Relaxed structures from a DFT study of gaseous SbOF2; name: difluorooxoantimony

They can include metastable forms and fragments. An ion may have rearranged or come apart. Learned potentials proposed many of the starting structures.

The neutral form of SbOF2 (2 F, 1 O and 1 Sb atoms, doublet), relaxed in ωB97X-D3(BJ):
4
pbc="F F F"
Sb 0.076 -0.354 0.651
O -1.251 -0.945 -0.649
F 1.515 -0.19 -0.566
F -0.34 1.489 0.564

The cation of SbOF2 (2 F, 1 O and 1 Sb atoms, charge +1, triplet), relaxed in ωB97X-D3(BJ):
4
pbc="F F F"
Sb 0.298 -0.261 0.88
O -1.327 -0.893 -0.865
F 1.45 -0.259 -0.567
F -0.42 1.412 0.553

The anion of SbOF2 (2 F, 1 O and 1 Sb atoms, charge -1, singlet), relaxed in ωB97X-D3(BJ):
4
pbc="F F F"
Sb -0.01 -0.401 0.568
O -1.244 -0.989 -0.629
F 1.599 -0.157 -0.554
F -0.344 1.547 0.615
